Relaxed structures: ScPt5Pd2

In ScPt5Pd2, one Pt atom in 20 (next to 8 Pt and 4 Sc) was replaced by Ni or Au. All runs used one cell of 32 atoms, in which the atoms and the lattice relaxed.

ScPt5Pd2 (C2/m), relaxed in r2SCAN:
{"group": "C2/m", "cell": {"a": 5.582, "b": 5.581, "c": 8.407, "beta": 109.38}, "sites": [["Pd", "4i", 0.2461, 0.5, 0.492], ["Pt", "2b", 0, 0.5, 0], ["Pt", "8j", 0.1261, 0.25, 0.7523], ["Sc", "2a", 0, 0, 0]]}

ScPt5Pd2 (C2/m), relaxed in PBEsol:
{"group": "C2/m", "cell": {"a": 5.543, "b": 5.542, "c": 8.347, "beta": 109.38}, "sites": [["Pd", "4i", 0.2466, 0.5, 0.4931], ["Pt", "2b", 0, 0.5, 0], ["Pt", "8j", 0.1258, 0.25, 0.7516], ["Sc", "2a", 0, 0, 0]]}

ScPt5Pd2 (C2/m), relaxed in HSE06:
{"group": "C2/m", "cell": {"a": 5.582, "b": 5.58, "c": 8.361, "beta": 109.47}, "sites": [["Pd", "4i", 0.2459, 0.5, 0.4915], ["Pt", "2b", 0, 0.5, 0], ["Pt", "8j", 0.1265, 0.25, 0.7531], ["Sc", "2a", 0, 0, 0]]}

Ni substituting for Pt (next to 8 Pt and 4 Sc) in ScPt5Pd2 (C2/m), 1 in 20, spin-polarized, relaxed in r2SCAN:
{"group": "C2/m", "cell": {"a": 11.129, "b": 11.13, "c": 8.397, "beta": 109.33}, "sites": [["Ni", "2b", 0, 0.5, 0], ["Pd", "4i", 0.1226, 0.5, 0.4923], ["Pd", "4i", 0.1235, 0, 0.4919], ["Pd", "8j", 0.1267, 0.2506, 0.5068], ["Pt", "2a", 0, 0, 0], ["Pt", "4e", 0.25, 0.25, 0], ["Pt", "8j", 0.0622, 0.3771, 0.7567], ["Pt", "8j", 0.0636, 0.1257, 0.7517], ["Pt", "8j", 0.1838, 0.377, 0.2438], ["Pt", "8j", 0.1877, 0.1256, 0.2479], ["Sc", "4g", 0, 0.2507, 0], ["Sc", "4i", 0.2493, 0.5, 0]]}

Ni substituting for Pt (next to 8 Pt and 4 Sc) in ScPt5Pd2 (C2/m), 1 in 20, spin-polarized, relaxed in PBEsol:
{"group": "C2/m", "cell": {"a": 11.05, "b": 11.049, "c": 8.336, "beta": 109.34}, "sites": [["Ni", "2a", 0, 0, 0], ["Pd", "4i", 0.123, 0, 0.4933], ["Pd", "4i", 0.1236, 0.5, 0.4931], ["Pd", "8j", 0.1265, 0.2496, 0.5062], ["Pt", "2b", 0, 0.5, 0], ["Pt", "4e", 0.25, 0.25, 0], ["Pt", "8j", 0.062, 0.1233, 0.755], ["Pt", "8j", 0.0633, 0.3745, 0.7515], ["Pt", "8j", 0.1845, 0.1233, 0.2452], ["Pt", "8j", 0.1875, 0.3746, 0.2483], ["Sc", "4g", 0, 0.248, 0], ["Sc", "4i", 0.2479, 0, 0.9999]]}

Ni substituting for Pt (next to 8 Pt and 4 Sc) in ScPt5Pd2 (C2/m), 1 in 20, spin-polarized, relaxed in HSE06 (doubtful):
{"group": "C2/m", "cell": {"a": 11.111, "b": 11.114, "c": 8.394, "beta": 109.23}, "sites": [["Ni", "2b", 0, 0.5, 0], ["Pd", "4i", 0.1222, 0.5, 0.4919], ["Pd", "4i", 0.1241, 0, 0.4936], ["Pd", "8j", 0.1262, 0.2509, 0.5054], ["Pt", "2a", 0, 0, 0], ["Pt", "4e", 0.25, 0.25, 0], ["Pt", "8j", 0.0623, 0.3773, 0.7586], ["Pt", "8j", 0.0633, 0.1261, 0.751], ["Pt", "8j", 0.184, 0.3767, 0.2434], ["Pt", "8j", 0.1884, 0.1254, 0.2485], ["Sc", "4g", 0, 0.2478, 0], ["Sc", "4i", 0.2477, 0, 0.9992]]}

Au substituting for Pt (next to 8 Pt and 4 Sc) in ScPt5Pd2 (C2/m), 1 in 20, relaxed in r2SCAN:
{"group": "C2/m", "cell": {"a": 11.178, "b": 11.177, "c": 8.425, "beta": 109.36}, "sites": [["Au", "2a", 0, 0, 0], ["Pd", "4i", 0.1228, 0.5, 0.4914], ["Pd", "4i", 0.1231, 0, 0.4918], ["Pd", "8j", 0.1264, 0.25, 0.5058], ["Pt", "2b", 0, 0.5, 0], ["Pt", "4e", 0.25, 0.25, 0], ["Pt", "8j", 0.0633, 0.1255, 0.7505], ["Pt", "8j", 0.0633, 0.375, 0.752], ["Pt", "8j", 0.1872, 0.3749, 0.2479], ["Pt", "8j", 0.1881, 0.1255, 0.2495], ["Sc", "4g", 0, 0.2521, 0], ["Sc", "4i", 0.248, 0.5, 0.0002]]}

Au substituting for Pt (next to 8 Pt and 4 Sc) in ScPt5Pd2 (C2/m), 1 in 20, relaxed in PBEsol:
{"group": "C2/m", "cell": {"a": 11.101, "b": 11.098, "c": 8.364, "beta": 109.37}, "sites": [["Au", "2a", 0, 0, 0], ["Pd", "4i", 0.1231, 0.5, 0.4927], ["Pd", "4i", 0.1233, 0, 0.4928], ["Pd", "8j", 0.1262, 0.2501, 0.5051], ["Pt", "2b", 0, 0.5, 0], ["Pt", "4e", 0.25, 0.25, 0], ["Pt", "8j", 0.0631, 0.375, 0.7514], ["Pt", "8j", 0.0631, 0.1255, 0.7499], ["Pt", "8j", 0.1873, 0.375, 0.2486], ["Pt", "8j", 0.1882, 0.1255, 0.2501], ["Sc", "4g", 0, 0.2519, 0], ["Sc", "4i", 0.2481, 0.5, 0.0001]]}

Au substituting for Pt (next to 8 Pt and 4 Sc) in ScPt5Pd2 (C2/m), 1 in 20, relaxed in HSE06:
{"group": "C2/m", "cell": {"a": 11.164, "b": 11.166, "c": 8.398, "beta": 109.38}, "sites": [["Au", "2b", 0, 0.5, 0], ["Pd", "4i", 0.1227, 0, 0.4905], ["Pd", "4i", 0.1232, 0.5, 0.492], ["Pd", "8j", 0.1263, 0.25, 0.5057], ["Pt", "2a", 0, 0, 0], ["Pt", "4e", 0.25, 0.25, 0], ["Pt", "8j", 0.0633, 0.3745, 0.7512], ["Pt", "8j", 0.0637, 0.1251, 0.7527], ["Pt", "8j", 0.1872, 0.1252, 0.2471], ["Pt", "8j", 0.1878, 0.3745, 0.249], ["Sc", "4g", 0, 0.2481, 0], ["Sc", "4i", 0.2482, 0, 0.0002]]}
